Relaxed point defects in Ti8N7 (C2/m)

Each is one defect in a periodic cell, named by the atoms that it adds and removes. Nearby atoms may have rearranged, and its site needn't be the most stable one. Unless it was free, the lattice is the bulk crystal's, which may come from another functional.

Cu in place of one Ti atom (CuN63Ti71), relaxed in r2SCAN:
135
Lattice="0 8.9733 0 -7.7756 -13.4599 0.0024 -17.2844 -26.9199 19.5325" pbc="T T T"
N -7.771 -10.45 0.003
N -7.771 -7.473 0.002
N -5.177 -5.961 0.004
N -5.177 -2.989 0.004
N -2.585 -1.477 0.004
N -2.585 1.495 0.003
Ti -6.866 -6.038 1.237
Ti -6.869 -2.909 1.237
Ti -4.273 -1.556 1.241
Ti -4.273 1.583 1.241
Ti -1.684 2.927 1.238
Ti -1.682 6.069 1.24
Ti -6.985 -8.96 1.278
Ti -4.397 -4.472 1.284
Ti -1.806 0.01 1.285
N -8.635 -11.964 2.447
N -8.626 -8.961 2.441
N -6.037 -7.465 2.436
N -6.042 -4.471 2.446
N -3.451 -2.989 2.449
N -6.047 -1.466 2.439
N -3.452 0.009 2.448
N -3.446 3.015 2.446
N -8.635 -5.964 2.451
Ti -7.809 -10.538 3.647
Ti -10.255 -8.958 3.605
Ti -7.784 -7.386 3.631
Ti -5.211 -6.04 3.649
Ti -7.684 -4.48 3.61
Ti -5.224 -2.881 3.645
Ti -5.098 0.034 3.585
Ti -10.404 -15.031 3.671
Ti -10.402 -11.881 3.655
N -12.096 -11.971 4.887
N -9.503 -10.46 4.886
N -9.477 -7.472 4.87
N -6.922 -5.974 4.885
N -6.915 -2.987 4.885
N -4.335 -1.458 4.866
Cu -11.527 -16.984 5.681
Ti -11.308 -13.506 6.147
Ti -8.595 -11.886 6.149
Ti -8.769 -8.949 6.149
Ti -6.008 -7.408 6.136
Ti -11.184 -10.561 6.163
Ti -8.645 -6.065 6.152
Ti -6.157 -4.492 6.154
Ti -5.967 -1.589 6.153
N -12.961 -19.436 7.323
N -12.973 -13.47 7.31
N -10.362 -11.988 7.329
N -7.774 -10.458 7.319
N -7.784 -7.49 7.314
N -7.805 -4.49 7.323
N -12.988 -16.46 7.36
N -10.348 -14.913 7.351
N -10.368 -8.997 7.354
Ti -14.695 -22.439 8.501
Ti -14.698 -19.448 8.543
Ti -12.086 -17.923 8.485
Ti -12.063 -14.971 8.506
Ti -9.488 -13.425 8.526
Ti -12.107 -11.981 8.54
Ti -9.542 -7.46 8.507
Ti -14.725 -16.462 8.57
Ti -9.493 -10.495 8.573
N -16.414 -25.433 9.807
N -13.827 -20.954 9.768
N -16.419 -19.433 9.772
N -13.829 -17.95 9.769
N -11.235 -16.466 9.767
N -13.824 -14.941 9.766
N -11.238 -13.464 9.77
N -11.236 -10.458 9.767
N -8.644 -8.969 9.763
Ti -15.556 -23.928 11.002
Ti -15.55 -20.947 10.997
Ti -12.96 -19.434 10.993
Ti -15.556 -17.937 11.034
Ti -12.958 -16.454 10.996
Ti -10.374 -14.955 10.996
Ti -12.965 -13.46 11.032
Ti -10.362 -11.968 10.997
Ti -10.367 -8.97 11.032
N -17.269 -26.922 12.226
N -17.287 -23.915 12.221
N -14.675 -22.433 12.223
N -17.285 -20.947 12.217
N -14.693 -19.43 12.219
N -12.083 -17.945 12.218
N -14.69 -16.462 12.221
N -12.102 -14.942 12.216
N -12.103 -11.974 12.216
Ti -19.05 -29.842 13.395
Ti -18.928 -26.92 13.404
Ti -16.46 -25.353 13.406
Ti -19.053 -23.997 13.396
Ti -16.332 -22.43 13.402
Ti -13.865 -20.869 13.399
Ti -16.458 -19.513 13.397
Ti -13.739 -17.948 13.403
Ti -13.866 -15.022 13.394
N -20.734 -32.894 14.66
N -20.734 -29.913 14.658
N -18.143 -28.407 14.658
N -18.142 -25.426 14.66
N -15.549 -23.92 14.659
N -15.549 -20.939 14.657
Ti -19.957 -31.401 15.932
Ti -19.837 -28.487 15.891
Ti -17.366 -26.916 15.932
Ti -19.836 -25.344 15.89
Ti -17.244 -24 15.89
Ti -14.774 -22.429 15.932
Ti -17.244 -20.858 15.89
Ti -14.652 -19.513 15.89
Ti -14.652 -16.371 15.891
N -21.599 -34.401 17.096
N -21.598 -31.4 17.098
N -19.008 -29.915 17.095
N -21.598 -28.398 17.095
N -19.009 -26.913 17.096
N -16.416 -25.429 17.094
N -19.006 -23.912 17.094
N -16.416 -22.426 17.095
N -16.415 -19.425 17.093
Ti -23.365 -37.453 18.299
Ti -23.365 -34.315 18.299
Ti -20.774 -32.967 18.299
Ti -23.244 -31.397 18.258
Ti -20.773 -29.831 18.299
Ti -18.183 -28.48 18.297
Ti -20.653 -26.911 18.261
Ti -18.183 -25.345 18.299
Ti -18.06 -22.426 18.256

Cu in place of one N atom (CuN62Ti72), relaxed in r2SCAN:
135
Lattice="0 8.9733 0 -7.7756 -13.4599 0.0024 -17.2844 -26.9199 19.5325" pbc="T T T"
N -5.184 -5.972 0.002
N -5.184 -3.002 0.002
N -2.592 -1.486 0
N -2.592 1.485 0
N 0 3 0
N 0 5.972 0
Ti -6.874 -6.055 1.233
Ti -6.877 -2.92 1.233
Ti -4.284 -1.567 1.23
Ti -4.284 1.567 1.233
Ti -1.692 2.918 1.232
Ti -1.691 6.053 1.23
Ti -6.995 -8.976 1.273
Ti -4.403 -4.487 1.273
Ti -1.812 0 1.272
N -8.641 -11.976 2.434
N -8.642 -8.974 2.431
N -6.051 -7.489 2.434
N -8.641 -5.972 2.433
N -6.051 -4.488 2.43
N -3.458 -3.002 2.431
N -6.05 -1.486 2.432
N -3.458 -0.001 2.43
N -3.458 3 2.431
Ti -10.405 -15.03 3.63
Ti -10.404 -11.889 3.634
Ti -7.814 -10.545 3.636
Ti -10.285 -8.975 3.589
Ti -7.811 -7.403 3.633
Ti -5.221 -6.057 3.633
Ti -7.692 -4.484 3.591
Ti -5.223 -2.914 3.63
Ti -5.102 0.002 3.588
N -9.508 -10.468 4.864
N -9.507 -7.48 4.857
N -6.915 -5.981 4.862
N -6.921 -2.997 4.863
N -4.325 -1.489 4.855
N -4.328 1.491 4.862
Ti -11.195 -16.383 6.107
Ti -11.331 -13.455 6.101
Ti -8.596 -11.888 6.138
Ti -11.202 -10.542 6.107
Ti -8.724 -8.965 6.101
Ti -6.011 -7.413 6.133
Ti -8.591 -6.06 6.105
Ti -6.138 -4.496 6.1
Ti -6.008 -1.555 6.104
N -12.961 -19.432 7.311
N -12.928 -16.46 7.273
N -10.386 -14.978 7.274
N -12.978 -13.456 7.301
N -10.378 -11.973 7.291
N -7.767 -10.447 7.289
N -10.397 -8.949 7.27
N -7.773 -7.486 7.306
N -7.785 -4.492 7.291
Ti -9.566 -13.567 8.401
Ti -14.697 -22.443 8.492
Ti -14.696 -19.434 8.537
Ti -12.099 -17.958 8.51
Ti -14.548 -16.455 8.467
Ti -12.107 -14.927 8.542
Ti -12.095 -11.971 8.531
Ti -9.575 -10.354 8.461
Ti -9.496 -7.477 8.544
N -13.826 -20.95 9.768
N -13.811 -17.953 9.766
N -11.234 -16.463 9.767
N -13.812 -14.937 9.769
N -11.249 -13.466 9.769
Cu -8.642 -11.987 9.766
N -11.248 -10.45 9.766
N -8.642 -8.961 9.766
N -8.642 -5.983 9.766
Ti -15.564 -20.937 10.991
Ti -12.953 -19.414 10.992
Ti -12.965 -16.458 11.003
Ti -10.364 -14.948 10.998
Ti -12.961 -13.472 11.025
Ti -10.363 -8.984 11.043
Ti -15.485 -23.814 11.073
Ti -15.494 -18.053 11.134
Ti -10.512 -11.968 11.068
N -17.275 -26.926 12.244
N -17.293 -23.907 12.245
N -17.287 -20.946 12.229
N -12.082 -17.943 12.234
N -14.682 -16.459 12.244
N -12.099 -14.946 12.223
N -14.663 -22.409 12.265
N -14.674 -19.465 12.261
N -12.132 -11.974 12.262
Ti -19.05 -29.846 13.402
Ti -18.922 -26.929 13.434
Ti -16.464 -25.348 13.396
Ti -19.052 -23.988 13.431
Ti -16.336 -22.425 13.434
Ti -13.865 -20.87 13.428
Ti -16.469 -19.52 13.429
Ti -13.729 -17.942 13.434
Ti -13.858 -15.029 13.428
N -20.735 -32.895 14.679
N -20.732 -29.916 14.673
N -18.145 -28.414 14.672
N -18.139 -25.43 14.672
N -15.552 -23.928 14.67
N -15.553 -20.94 14.678
Ti -19.958 -31.405 15.947
Ti -19.839 -28.491 15.901
Ti -17.368 -26.918 15.944
Ti -19.837 -25.347 15.905
Ti -17.246 -24.005 15.899
Ti -14.775 -22.434 15.945
Ti -17.249 -20.863 15.902
Ti -14.655 -19.516 15.905
Ti -14.656 -16.375 15.901
N -21.602 -34.408 17.104
N -21.602 -31.407 17.105
N -19.009 -29.922 17.101
N -21.602 -28.406 17.104
N -19.01 -26.921 17.104
N -16.419 -25.436 17.1
N -19.01 -23.919 17.103
N -16.418 -22.434 17.104
N -16.419 -19.432 17.102
Ti -23.368 -37.461 18.303
Ti -23.369 -34.326 18.305
Ti -20.776 -32.974 18.305
Ti -23.248 -31.406 18.263
Ti -20.776 -29.84 18.302
Ti -18.186 -28.489 18.302
Ti -20.657 -26.92 18.262
Ti -18.183 -25.354 18.302
Ti -18.065 -22.435 18.262
